Relaxed surfaces of HfCuGe2 (P4/nmm)

Miller indices refer to the conventional cell with roughly a = 3.7 Å, c = 9.1 Å. A slab's termination, or an adsorbate's site, needn't be the most stable one. Unless it was free, the lattice is the bulk crystal's, which may come from another functional.

A (112) slab (10 Cu, 20 Ge and 10 Hf atoms), relaxed in r2SCAN+rVV10:
40
Lattice="5.3108 0 0 0 10.4988 0 0 0 24.8526" pbc="T T F"
Ge 0 9.985 7.362
Ge 1.354 2.558 7.743
Ge 3.957 2.558 7.743
Cu 1.338 7.875 7.865
Cu 3.973 7.875 7.865
Hf 2.655 5.186 8.011
Ge 0 5.85 7.971
Hf 2.655 10.469 7.985
Ge 2.655 8.518 9.814
Ge 1.334 1.258 10.087
Ge 3.976 1.258 10.087
Hf 0 3.788 10.064
Cu 1.288 6.477 10.135
Cu 4.023 6.477 10.135
Hf 0 9.185 10.216
Ge 2.655 4.4 10.506
Ge 0 7.191 12.134
Hf 2.655 2.427 12.404
Cu 1.313 5.126 12.426
Cu 3.998 5.126 12.426
Hf 2.655 7.825 12.449
Ge 1.343 10.375 12.426
Ge 3.968 10.375 12.426
Ge 0 3.061 12.719
Ge 2.655 5.852 14.347
Hf 0 1.067 14.637
Cu 1.288 3.774 14.717
Cu 4.023 3.774 14.717
Hf 0 6.464 14.789
Ge 1.334 8.994 14.765
Ge 3.976 8.994 14.765
Ge 2.655 1.734 15.039
Hf 2.655 5.066 16.841
Ge 0 4.401 16.881
Hf 2.655 10.282 16.868
Cu 1.338 2.377 16.988
Cu 3.973 2.377 16.988
Ge 1.354 7.694 17.11
Ge 3.957 7.694 17.11
Ge 0 0.267 17.491

A (103) slab (10 Cu, 20 Ge and 10 Hf atoms), relaxed in r2SCAN+rVV10:
40
Lattice="3.7553 0 0 0 14.4547 0 0 0 25.7008" pbc="T T F"
Ge 0.939 3.945 7.331
Cu 0.939 6.314 7.652
Ge 2.816 13.86 7.774
Hf 2.816 2.1 8.157
Ge 2.816 7.472 8.518
Hf 0.939 9.345 8.521
Ge 0.939 12.186 8.493
Cu 2.816 4.942 8.594
Ge 0.939 0.955 9.724
Cu 0.939 3.519 9.823
Ge 2.816 10.791 9.98
Hf 0.939 6.505 10.508
Hf 2.816 13.472 10.548
Cu 2.816 2.049 11.005
Ge 2.816 4.521 11.041
Ge 0.939 9.312 11.186
Cu 0.939 0.561 12.164
Ge 2.816 7.773 12.284
Ge 0.939 12.54 12.315
Hf 0.939 3.539 12.8
Hf 2.816 10.557 12.901
Ge 2.816 1.557 13.386
Ge 0.939 6.323 13.416
Cu 2.816 13.535 13.537
Ge 2.816 4.784 14.514
Ge 0.939 9.575 14.66
Cu 0.939 12.047 14.696
Hf 0.939 0.624 15.153
Hf 2.816 7.591 15.193
Ge 0.939 3.305 15.721
Cu 2.816 10.577 15.878
Ge 2.816 13.141 15.977
Cu 0.939 9.154 17.107
Ge 2.816 1.91 17.208
Hf 2.816 4.751 17.179
Ge 0.939 6.624 17.183
Hf 0.939 11.996 17.543
Ge 0.939 0.236 17.926
Cu 2.816 7.782 18.049
Ge 2.816 10.151 18.37

A (214) slab (16 Cu, 32 Ge and 16 Hf atoms), relaxed in r2SCAN+rVV10:
64
Lattice="8.3971 0 0 3.3588 11.276 0 0 0 25.1164" pbc="T T F"
Ge 3.916 9.506 7.398
Ge 3.938 1.749 7.647
Cu 2.32 3.614 7.7
Hf 1.373 0.858 7.805
Ge 2.999 5.864 7.82
Cu 4.69 4.174 8.156
Hf 5.345 7.156 8.317
Ge 6.284 9.862 8.256
Ge 8.826 10.385 8.715
Cu 7.038 4.825 8.809
Ge 8.711 3.056 8.875
Hf 6.295 1.857 9.014
Ge 7.994 7.046 9.012
Cu 9.65 5.271 9.434
Hf 10.548 8.096 9.487
Ge 11.333 10.817 9.455
Hf 2.916 2.804 10.246
Cu 3.747 5.726 10.22
Ge 2.096 0.073 10.293
Ge 5.441 3.97 10.446
Ge 4.616 8.065 10.661
Ge 4.638 0.542 10.846
Cu 6.331 6.265 10.861
Hf 7.161 9.131 10.873
Cu 8.788 6.732 11.423
Hf 7.972 3.846 11.532
Ge 7.126 1.098 11.577
Ge 2.061 4.948 11.796
Ge 9.638 9.014 11.948
Ge 1.246 1.62 12.241
Cu 2.903 7.23 12.201
Hf 3.772 10.147 12.227
Ge 3.792 2.112 12.876
Hf 4.625 4.86 12.889
Cu 5.495 7.778 12.916
Ge 7.156 5.994 13.168
Ge 6.336 10.06 13.321
Ge 6.31 2.634 13.539
Hf 8.822 11.161 13.585
Cu 8.006 8.276 13.693
Hf 9.633 5.877 14.244
Ge 8.797 3.19 14.271
Cu 10.463 8.743 14.255
Ge 3.781 6.942 14.455
Ge 11.353 11.038 14.67
Ge 2.943 3.659 14.823
Hf 2.122 0.928 14.87
Cu 4.65 9.282 14.896
Hf 6.246 6.912 15.629
Ge 5.461 4.19 15.661
Cu 7.144 9.736 15.682
Hf 7.14 1.875 16.103
Ge 8.801 7.961 16.104
Ge 4.725 0.676 16.242
Cu 9.756 10.182 16.307
Ge 7.968 4.622 16.402
Hf 3.053 7.851 16.8
Ge 2.113 5.146 16.861
Cu 3.707 10.834 16.96
Hf 3.665 2.873 17.311
Ge 5.398 9.144 17.296
Cu 2.718 0.117 17.417
Ge 1.1 1.983 17.469
Ge 4.482 5.502 17.719

A (102) slab (8 Cu, 16 Ge and 8 Hf atoms), relaxed in r2SCAN+rVV10:
32
Lattice="3.7553 0 0 0 11.7656 0 0 0 25.1171" pbc="T T F"
Ge 0.939 1.589 7.447
Cu 0.939 7.517 7.632
Ge 0.939 5.157 7.803
Hf 0.939 10.619 7.867
Ge 2.816 8.793 8.258
Cu 2.816 6.329 8.831
Ge 2.816 0.606 8.941
Hf 2.816 3.36 8.934
Cu 0.939 5.183 10.297
Hf 0.939 8.244 10.397
Ge 0.939 11.109 10.51
Ge 0.939 2.752 10.823
Ge 2.816 6.403 11.299
Cu 2.816 3.992 11.836
Hf 2.816 0.969 11.874
Ge 2.816 9.874 11.85
Hf 0.939 5.782 13.243
Cu 0.939 2.759 13.281
Ge 0.939 8.642 13.267
Ge 0.939 0.347 13.818
Ge 2.816 3.999 14.294
Ge 2.816 7.408 14.607
Hf 2.816 10.273 14.721
Cu 2.816 1.568 14.82
Hf 0.939 3.391 16.183
Ge 0.939 6.145 16.176
Cu 0.939 0.422 16.286
Ge 0.939 9.724 16.86
Hf 2.816 7.897 17.25
Ge 2.816 1.594 17.314
Cu 2.816 10.999 17.485
Ge 2.816 5.162 17.671

A (223) slab (18 Cu, 36 Ge and 18 Hf atoms), relaxed in r2SCAN+rVV10:
72
Lattice="5.3108 0 0 2.6554 19.7874 0 0 0 25.9381" pbc="T T F"
Ge 2.655 19.42 7.12
Ge 5.313 2.019 7.808
Hf 2.656 0.395 8.027
Cu 4.016 17.625 8.122
Cu 6.605 17.625 8.123
Ge 2.655 15.642 8.452
Ge 2.655 9.312 8.608
Ge 4 12.391 8.592
Ge 6.62 12.389 8.591
Hf 5.311 15.026 8.59
Hf 5.31 9.859 9.169
Cu 1.307 7.291 9.343
Cu 4.005 7.289 9.343
Ge 2.655 5.309 9.615
Hf 5.311 4.522 9.709
Ge 1.395 2.014 10.006
Ge 3.915 2.014 10.004
Ge 5.309 18.517 10.001
Hf 2.653 19.309 10.222
Cu 3.925 16.562 10.554
Cu 6.695 16.563 10.554
Hf 2.654 13.892 10.779
Ge 3.983 11.4 11.065
Ge 6.64 11.399 11.064
Ge 5.311 8.154 11.226
Ge 5.31 14.548 11.156
Hf 2.656 8.86 11.524
Cu 1.37 6.147 11.695
Cu 3.941 6.148 11.695
Hf 2.655 3.521 11.99
Ge 5.31 4.195 12.347
Ge 1.332 0.926 12.383
Ge 3.977 0.927 12.385
Ge 2.655 17.533 12.438
Hf 5.31 18.2 12.692
Cu 3.965 15.511 12.969
Cu 6.657 15.512 12.969
Hf 5.311 12.822 13.246
Ge 2.656 13.489 13.5
Ge 2.656 7.04 13.591
Ge 3.989 10.309 13.554
Ge 6.634 10.31 13.555
Hf 5.311 7.714 13.948
Cu 1.286 5.088 14.243
Cu 4.025 5.088 14.243
Hf 5.31 2.375 14.414
Ge 2.655 3.082 14.712
Ge 5.312 16.475 14.782
Ge 3.981 19.623 14.874
Ge 6.639 19.622 14.873
Hf 2.657 17.13 15.159
Cu 3.926 14.459 15.384
Cu 6.697 14.46 15.384
Hf 2.657 11.714 15.716
Ge 1.26 9.221 15.932
Ge 4.051 9.222 15.934
Ge 5.312 12.506 15.937
Hf 2.655 6.713 16.229
Ge 5.311 5.927 16.323
Cu 1.349 3.944 16.595
Cu 3.961 3.946 16.595
Hf 2.656 1.376 16.769
Ge 5.311 1.923 17.33
Hf 5.311 15.997 17.348
Ge 4.002 18.633 17.348
Ge 6.622 18.631 17.346
Ge 2.656 15.38 17.486
Cu 4.017 13.397 17.815
Cu 6.606 13.397 17.816
Hf 5.31 10.84 17.911
Ge 2.653 9.216 18.13
Ge 2.656 11.603 18.818

A (101) slab (6 Cu, 12 Ge and 6 Hf atoms), relaxed in r2SCAN+rVV10:
24
Lattice="3.7553 0 0 0 9.8042 0 0 0 24.884" pbc="T T F"
Ge 0.939 6.883 7.543
Ge 0.939 2.997 7.977
Cu 2.816 8.087 8.155
Hf 2.816 5.159 8.949
Hf 0.939 0.399 9.076
Ge 2.816 2.438 9.66
Cu 0.939 7.265 9.974
Ge 2.816 8.771 10.452
Ge 0.939 5.034 10.931
Ge 0.939 1.653 11.587
Cu 2.816 6.561 11.622
Hf 2.816 3.645 12.393
Hf 0.939 8.772 12.491
Ge 2.816 0.959 13.297
Cu 0.939 5.856 13.262
Ge 2.816 7.382 13.954
Ge 0.939 3.645 14.432
Cu 2.816 5.152 14.91
Ge 0.939 0.175 15.224
Hf 2.816 2.213 15.808
Hf 0.939 7.258 15.935
Cu 0.939 4.329 16.73
Ge 2.816 9.419 16.907
Ge 2.816 5.534 17.341

A (111) slab (20 Cu, 40 Ge and 20 Hf atoms), relaxed in r2SCAN+rVV10:
80
Lattice="9.8042 0 0 -2.8768 10.2246 0 0 0 27.7406" pbc="T T F"
Ge 1.64 7.317 7.687
Ge 0.737 10.071 7.71
Ge 0.541 0.158 7.794
Ge -0.809 5.263 7.826
Hf 0.226 2.8 8.333
Hf -1.039 7.991 8.349
Cu 5.963 8.614 8.748
Cu 8.037 0.894 8.797
Cu 7.352 3.425 8.791
Cu 6.733 5.996 8.752
Ge 3.626 9.295 9.206
Ge 5.139 4.224 9.299
Hf 5.152 1.444 9.437
Hf 3.709 6.578 9.443
Ge 1.714 4.633 9.822
Ge 2.414 2.043 9.912
Ge 0.951 7.159 10.113
Ge 0.225 9.708 10.164
Ge 7.268 7.575 10.533
Ge 8.736 2.452 10.564
Hf 0.398 0.104 10.784
Hf -1.052 5.234 10.759
Cu 5.065 8.4 11.242
Cu 7.25 0.62 11.291
Cu 6.518 3.259 11.294
Cu 5.847 5.718 11.27
Hf 3.695 3.799 11.909
Hf 2.261 8.907 11.954
Ge 5.078 1.43 12.127
Ge 3.682 6.55 12.123
Ge 0.982 4.397 12.5
Ge 1.676 1.867 12.568
Ge 0.22 6.97 12.636
Ge -0.511 9.505 12.698
Ge 7.313 4.812 13.039
Ge 5.838 9.918 13.045
Hf 8.744 2.454 13.291
Hf 7.305 7.572 13.285
Cu 6.556 0.483 13.885
Cu 5.861 3.01 13.855
Cu 5.134 5.592 13.856
Cu 4.405 8.126 13.884
Hf 3.673 1.039 14.45
Hf 2.234 6.146 14.456
Ge 3.702 3.8 14.695
Ge 2.227 8.906 14.701
Ge 0.247 4.213 15.043
Ge -0.485 6.748 15.104
Ge 0.936 1.627 15.172
Ge -1.246 9.321 15.241
Ge 7.338 2.063 15.613
Ge 5.858 7.168 15.618
Hf 7.279 4.811 15.787
Hf 5.845 9.919 15.832
Cu 5.899 0.234 16.446
Cu 5.167 2.874 16.45
Cu 4.475 5.318 16.498
Cu 3.693 8 16.471
Hf 2.215 3.39 16.957
Hf 0.788 8.484 16.982
Ge 3.68 1.042 17.176
Ge 2.272 6.143 17.207
Ge -0.49 4.01 17.577
Ge -1.215 6.559 17.628
Ge 0.199 1.451 17.828
Ge -1.978 9.085 17.919
Hf 7.264 2.049 18.303
Hf 5.831 7.14 18.298
Ge 4.401 9.494 18.442
Ge 5.914 4.423 18.534
Cu 5.065 0.068 18.949
Cu 4.38 2.6 18.944
Cu 3.577 5.104 18.993
Cu 2.807 7.722 18.989
Hf 2.386 0.694 19.407
Hf 0.775 5.727 19.391
Ge 2.072 3.336 19.946
Ge 0.545 8.455 19.914
Ge -1.001 3.647 20.03
Ge 7.9 6.402 20.053

A (223) slab (18 Cu, 36 Ge and 18 Hf atoms), relaxed in r2SCAN+rVV10 with the first 27 atoms held:
72
Lattice="5.3108 0 0 2.6554 19.7874 0 0 0 25.6794" pbc="T T F"
Hf 5.311 9.931 10.887
Cu 1.328 7.221 11.146
Cu 3.983 7.221 11.146
Hf 5.311 4.512 11.405
Ge 2.655 5.239 11.725
Ge 1.328 2.007 11.754
Ge 3.983 2.007 11.754
Ge 5.311 18.563 11.783
Hf 2.655 19.29 12.103
Cu 3.983 16.58 12.361
Cu 6.638 16.58 12.361
Hf 2.655 13.871 12.62
Ge 5.311 14.598 12.94
Ge 5.311 8.135 12.998
Ge 3.983 11.366 12.969
Ge 6.638 11.366 12.969
Hf 2.655 8.862 13.318
Cu 1.328 6.152 13.577
Cu 3.983 6.152 13.577
Hf 2.655 3.442 13.835
Ge 1.328 0.938 14.184
Ge 3.983 0.938 14.184
Ge 5.311 4.17 14.155
Ge 2.655 17.494 14.214
Hf 5.311 18.221 14.533
Cu 3.983 15.511 14.792
Cu 6.638 15.511 14.792
Cu 3.968 18.564 7.71
Cu 6.634 18.573 7.714
Ge 5.31 16.592 7.768
Ge 5.31 10.325 7.953
Ge 3.955 13.406 8.014
Ge 6.664 13.405 8.015
Hf 2.655 15.958 7.994
Hf 2.655 10.903 8.539
Cu 1.345 8.337 8.748
Cu 3.965 8.339 8.747
Ge 5.309 0.175 9.105
Ge 5.31 6.359 9.081
Hf 2.655 5.673 9.159
Ge 3.95 3.048 9.3
Ge 1.361 3.051 9.301
Hf 2.655 0.543 9.726
Cu 3.98 17.626 9.961
Cu 6.651 17.63 9.963
Hf 5.312 14.933 10.183
Ge 3.979 12.437 10.489
Ge 6.643 12.437 10.49
Ge 2.655 9.231 10.615
Ge 2.656 15.613 10.555
Hf 5.31 12.809 15.038
Ge 2.655 13.497 15.329
Ge 2.656 7.029 15.385
Ge 6.642 10.278 15.45
Ge 3.979 10.278 15.45
Hf 5.311 7.771 15.699
Cu 1.323 5.014 16.121
Cu 3.987 5.014 16.121
Hf 5.311 2.418 16.19
Ge 2.656 2.982 16.709
Ge 3.951 19.689 16.659
Ge 6.671 19.692 16.66
Ge 5.312 16.371 16.848
Hf 2.656 17.055 16.779
Cu 3.967 14.386 17.193
Cu 6.654 14.383 17.195
Hf 2.656 11.801 17.399
Ge 1.346 9.26 17.903
Ge 3.965 9.258 17.902
Ge 5.31 5.998 18.005
Hf 2.654 6.715 17.953
Ge 5.311 12.378 17.965

A (211) slab (14 Cu, 28 Ge and 14 Hf atoms), relaxed in r2SCAN+rVV10:
56
Lattice="8.3971 0 0 -3.3588 9.2109 0 0 0 26.3101" pbc="T T F"
Ge 5.315 0.863 7.258
Ge 2.739 5.135 7.887
Cu 0.678 0.462 8.091
Hf 6.999 2.803 8.393
Hf 1.293 7.507 8.384
Cu 3.108 0.736 8.569
Ge 5.438 5.223 8.554
Ge 3.771 8.45 8.624
Ge 1.389 2.595 8.726
Ge -0.412 5.394 9.152
Cu 5.433 0.852 9.667
Hf 3.819 3.306 9.828
Hf -2.119 7.677 9.866
Cu 7.959 0.961 10.316
Ge 2.086 5.608 10.296
Ge 0.346 8.617 10.581
Ge 6.311 2.703 10.913
Cu 2.037 1.248 10.96
Ge 4.615 5.737 11.031
Hf 0.433 3.632 11.45
Hf 2.942 8.011 11.504
Ge -1.261 5.879 11.88
Cu 4.584 1.288 11.971
Ge -2.932 8.922 12.203
Ge 2.944 3.05 12.435
Cu 7.145 1.426 12.824
Ge 1.239 6.054 12.769
Hf -0.442 8.314 13.148
Hf 5.48 3.959 13.162
Cu 1.252 1.636 13.486
Ge 3.799 6.219 13.541
Ge 5.453 0.012 13.876
Ge -0.427 3.351 14.107
Cu 3.813 1.774 14.339
Ge -2.098 6.394 14.43
Hf 2.096 4.262 14.806
Hf 4.605 8.641 14.86
Ge 0.423 6.536 15.279
Ge 2.086 0.359 15.398
Cu 6.36 1.814 15.35
Ge 4.692 3.656 15.729
Cu 0.438 2.101 15.994
Ge 2.952 6.665 16.014
Hf -1.24 4.596 16.444
Hf 1.22 8.967 16.482
Cu 2.964 2.211 16.643
Ge 5.45 6.879 17.158
Ge 7.008 0.467 17.584
Cu 5.289 2.326 17.741
Ge 1.267 3.823 17.686
Ge -0.4 7.05 17.756
Hf 1.398 0.259 17.917
Hf 3.745 4.766 17.926
Cu -0.678 2.6 18.219
Ge 2.299 7.138 18.423
Ge 3.082 2.199 19.052

A (313) slab (20 Cu, 40 Ge and 20 Hf atoms), relaxed in r2SCAN+rVV10:
80
Lattice="9.8042 0 0 -1.4384 11.7878 0 0 0 27.2091" pbc="T T F"
Ge 7.833 1.935 7.597
Ge 3.025 0.418 7.988
Cu 5.938 11.414 8.001
Hf 5.191 2.236 8.559
Ge 6.281 9.161 8.609
Cu 7.258 4.256 8.708
Hf 0.373 0.665 9.026
Ge 1.643 8.525 9.095
Ge 2.419 2.581 9.232
Ge 5.107 4.901 9.462
Hf 3.762 10.612 9.542
Ge 9.043 3.022 9.638
Cu 6.518 6.888 9.635
Cu 7.292 1.043 9.932
Hf -1.017 8.882 10.103
Ge 1.021 10.815 10.113
Ge 1.65 4.998 10.227
Hf 3.68 7.076 10.57
Ge 7.184 10.973 10.687
Ge 5.055 1.182 10.923
Cu 6.553 3.21 10.897
Cu 5.734 9.031 10.935
Hf 8.749 5.251 11.178
Ge 0.966 7.309 11.284
Ge 1.682 1.35 11.405
Hf 3.675 3.471 11.617
Cu 5.828 5.475 11.865
Ge 7.322 7.45 11.912
Ge 3.585 9.421 11.966
Cu 5.155 11.377 12.01
Hf 8.785 1.673 12.227
Ge 0.984 3.716 12.445
Ge 0.239 9.589 12.513
Hf 2.196 11.644 12.82
Ge 3.631 5.841 12.998
Cu 5.138 7.792 13.039
Cu 5.847 1.905 13.119
Ge 7.353 3.873 13.082
Hf 7.342 9.855 13.299
Ge 0.925 0.096 13.6
Ge 0.249 6.029 13.61
Hf 2.198 8.058 13.91
Ge 3.625 2.252 14.127
Cu 5.131 4.22 14.09
Ge 7.347 0.284 14.211
Cu 4.402 10.121 14.171
Hf 7.344 6.269 14.389
Ge -0.503 8.323 14.696
Ge 0.19 2.408 14.764
Hf 2.193 4.452 14.982
Cu 4.385 6.536 15.199
Ge 5.954 8.492 15.243
Cu 5.15 0.65 15.344
Ge 2.217 10.462 15.297
Hf 7.303 2.654 15.592
Ge -0.508 4.775 15.804
Ge -1.231 10.603 15.925
Hf 2.229 0.874 16.031
Cu 4.425 2.915 16.312
Ge 5.923 4.943 16.286
Cu 3.806 8.882 16.274
Ge 2.355 6.939 16.522
Hf 5.86 10.837 16.639
Ge 9.328 1.126 16.983
Ge 8.518 7.098 17.096
Hf 0.753 9.03 17.106
Cu 3.686 5.082 17.277
Ge 1.935 3.103 17.571
Cu 3.022 11.025 17.574
Ge 5.871 1.224 17.747
Hf 5.777 7.301 17.667
Ge 8.56 3.544 17.978
Ge 7.896 9.388 18.114
Hf 0.801 5.46 18.183
Cu 3.72 1.869 18.501
Ge 3.259 8.752 18.6
Hf 5.787 3.889 18.65
Ge 7.953 5.707 19.221
Cu 3.602 6.498 19.208
Ge 3.145 4.19 19.613

A (212) slab (14 Cu, 28 Ge and 14 Hf atoms), relaxed in r2SCAN+rVV10:
56
Lattice="8.3971 0 0 1.6794 9.6593 0 0 0 26.3351" pbc="T T F"
Ge 1.941 1.865 7.477
Ge 2.153 6.467 7.961
Cu 5.705 1.553 8.312
Hf 3.614 3.991 8.27
Cu 8.154 1.943 8.764
Ge 6.387 3.741 8.792
Ge 4.546 6.682 8.857
Hf 2.954 9.055 8.917
Ge 3.761 0.452 9.069
Ge 7.12 7.034 9.518
Hf 8.876 4.669 9.667
Cu 2.102 2.254 9.835
Ge 9.634 7.297 10.284
Cu 4.614 2.488 10.431
Hf 7.953 9.637 10.448
Ge 2.946 4.321 10.769
Ge 0.383 0.968 10.948
Cu 7.106 2.81 11.118
Hf 5.496 5.251 11.179
Ge 3.766 7.596 11.196
Ge 6.306 7.86 11.9
Hf 2.96 0.53 11.96
Cu 1.224 3.045 12.035
Ge 7.992 4.891 12.224
Ge 5.45 1.557 12.529
Cu 3.781 3.352 12.837
Hf 2.125 5.901 12.793
Ge 8.815 8.164 12.768
Hf 7.952 1.106 13.543
Cu 6.296 3.656 13.498
Ge 2.941 8.503 13.567
Ge 4.627 5.45 13.806
Ge 2.084 2.117 14.112
Cu 8.852 3.963 14.3
Hf 7.117 6.477 14.375
Ge 5.45 8.807 14.435
Ge 7.99 9.071 15.139
Hf 4.58 1.757 15.156
Cu 2.97 4.197 15.218
Ge 1.296 6.04 15.387
Ge 7.13 2.687 15.566
Cu 5.462 4.52 15.905
Hf 3.803 7.03 15.887
Ge 2.122 9.37 16.052
Cu 7.974 4.754 16.5
Hf 1.2 2.339 16.669
Ge 4.636 9.633 16.817
Ge 6.315 6.556 17.266
Hf 8.802 7.612 17.418
Ge 5.53 0.326 17.478
Ge 3.689 3.267 17.544
Cu 1.923 5.065 17.571
Cu 4.371 5.455 18.023
Hf 6.463 3.017 18.065
Ge 7.924 0.541 18.374
Ge 8.136 5.142 18.858

A (203) slab (14 Cu, 28 Ge and 14 Hf atoms), relaxed in r2SCAN+rVV10:
56
Lattice="3.7553 0 0 0 21.3307 0 0 0 26.2374" pbc="T T F"
Ge 0.939 2.426 7.596
Ge 0.939 6.23 7.676
Hf 0.939 21.049 8.32
Cu 0.939 17.879 8.438
Cu 2.816 7.288 8.477
Ge 0.939 15.527 8.841
Hf 2.816 4.358 8.885
Ge 0.939 11.806 8.907
Ge 2.816 19.253 8.87
Ge 2.816 1.592 9.173
Hf 0.939 9.118 9.654
Cu 2.816 16.822 9.718
Hf 2.816 13.808 10.134
Cu 0.939 6.15 10.158
Ge 2.816 11.05 10.515
Ge 0.939 3.831 10.836
Ge 0.939 0.485 10.89
Ge 2.816 7.53 10.869
Hf 0.939 18.956 11.072
Cu 0.939 15.87 11.301
Cu 2.816 5.205 11.726
Hf 2.816 2.228 12.095
Ge 0.939 13.507 12.086
Ge 2.816 17.226 12.152
Ge 0.939 10.013 12.317
Ge 2.816 20.741 12.346
Hf 0.939 7.213 12.891
Cu 2.816 14.886 12.952
Cu 0.939 4.218 13.285
Hf 2.816 11.892 13.347
Ge 2.816 9.091 13.921
Ge 0.939 19.694 13.891
Ge 0.939 1.878 14.086
Hf 0.939 16.877 14.143
Ge 2.816 5.597 14.151
Cu 0.939 13.899 14.511
Cu 2.816 3.234 14.937
Hf 2.816 0.148 15.166
Ge 2.816 18.62 15.348
Ge 0.939 11.574 15.368
Ge 2.816 15.273 15.402
Ge 0.939 8.054 15.722
Hf 0.939 5.296 16.103
Cu 2.816 12.955 16.079
Cu 0.939 2.282 16.519
Hf 2.816 9.987 16.583
Ge 0.939 17.513 17.064
Ge 2.816 7.298 17.33
Ge 2.816 3.578 17.397
Hf 0.939 14.746 17.352
Ge 0.939 21.182 17.368
Cu 2.816 1.225 17.799
Cu 0.939 11.817 17.761
Hf 2.816 19.386 17.918
Ge 2.816 12.874 18.561
Ge 2.816 16.678 18.641

A (113) slab (24 Cu, 48 Ge and 24 Hf atoms), relaxed in r2SCAN+rVV10:
96
Lattice="10.6215 0 0 2.6554 12.0615 0 0 0 26.9629" pbc="T T F"
Ge 2.651 1.721 8.186
Ge 7.962 1.721 8.186
Hf 2.654 4.435 8.218
Hf 7.965 4.435 8.218
Ge 5.31 4.831 8.304
Ge 10.621 4.831 8.304
Ge 5.309 8.99 8.42
Ge 10.62 8.99 8.42
Cu 3.965 6.878 8.503
Cu 6.654 6.877 8.503
Cu 9.276 6.878 8.503
Cu 11.964 6.877 8.503
Hf 2.653 9.354 9.117
Hf 7.964 9.354 9.117
Ge 3.931 11.925 9.373
Ge 6.69 11.927 9.373
Ge 9.241 11.925 9.373
Ge 12.001 11.927 9.373
Hf 5.308 2.397 9.928
Hf 10.619 2.397 9.928
Ge 2.654 3.009 10.5
Ge 7.965 3.009 10.5
Cu 1.271 5.052 10.543
Cu 4.039 5.053 10.542
Cu 6.582 5.052 10.543
Cu 9.349 5.053 10.542
Ge 2.655 7.089 10.567
Ge 7.965 7.089 10.567
Hf 5.31 7.717 11.067
Hf 10.621 7.717 11.067
Ge 3.97 10.179 11.469
Ge 6.651 10.18 11.468
Ge 9.281 10.179 11.469
Ge 11.962 10.18 11.468
Hf 2.655 0.59 11.867
Hf 7.965 0.59 11.867
Ge 5.311 1.198 12.4
Ge 10.621 1.198 12.4
Cu 1.302 3.28 12.515
Cu 4.008 3.281 12.516
Cu 6.613 3.28 12.515
Cu 9.319 3.281 12.516
Ge 5.31 5.382 12.615
Ge 10.621 5.382 12.615
Hf 2.655 5.942 13.076
Hf 7.966 5.942 13.076
Ge 3.975 8.446 13.482
Ge 6.647 8.447 13.481
Ge 9.286 8.446 13.482
Ge 11.957 8.447 13.481
Hf 2.656 10.951 13.887
Hf 7.967 10.951 13.887
Ge 5.311 11.511 14.348
Ge 10.622 11.511 14.348
Cu 1.353 1.551 14.448
Cu 3.958 1.55 14.447
Cu 6.664 1.551 14.448
Cu 9.269 1.55 14.447
Ge 2.656 3.633 14.562
Ge 7.966 3.633 14.562
Hf 5.312 4.241 15.096
Hf 10.622 4.241 15.096
Ge 3.97 6.713 15.495
Ge 6.652 6.714 15.494
Ge 9.281 6.713 15.495
Ge 11.962 6.714 15.494
Hf 5.311 9.176 15.896
Hf 10.622 9.176 15.896
Ge 2.656 9.804 16.396
Ge 7.967 9.804 16.396
Cu 4.04 11.84 16.42
Cu 6.583 11.84 16.421
Cu 9.351 11.84 16.42
Cu 11.894 11.84 16.421
Ge 5.312 1.822 16.463
Ge 10.623 1.822 16.463
Hf 2.658 2.435 17.035
Hf 7.969 2.435 17.035
Ge 1.38 4.968 17.59
Ge 3.932 4.966 17.59
Ge 6.691 4.968 17.59
Ge 9.242 4.966 17.59
Hf 2.658 7.539 17.846
Hf 7.968 7.539 17.846
Ge 5.312 7.903 18.543
Ge 10.623 7.903 18.543
Cu 3.968 10.016 18.46
Cu 6.656 10.015 18.46
Cu 9.279 10.016 18.46
Cu 11.967 10.015 18.46
Ge 2.656 0.001 18.659
Ge 7.967 0.001 18.659
Hf 5.312 0.397 18.745
Hf 10.623 0.397 18.745
Ge 5.315 3.11 18.777
Ge 10.626 3.11 18.777

A (001) slab (4 Cu, 8 Ge and 4 Hf atoms), relaxed in r2SCAN+rVV10 with the first 7 atoms held:
16
Lattice="3.7553 0 0 0 3.7553 0 0 0 30.9609" pbc="T T F"
Hf 2.816 2.816 12.252
Ge 2.816 0.939 14.404
Ge 0.939 2.816 14.404
Hf 0.939 0.939 16.557
Ge 2.816 2.816 17.351
Cu 2.816 0.939 18.933
Cu 0.939 2.816 18.933
Hf 0.939 0.939 7.806
Ge 2.816 2.816 7.884
Cu 2.816 0.939 9.831
Cu 0.939 2.816 9.831
Ge 0.939 0.939 11.4
Ge 0.939 0.939 20.559
Hf 2.816 2.816 21.237
Ge 2.816 0.939 23.473
Ge 0.939 2.816 23.473
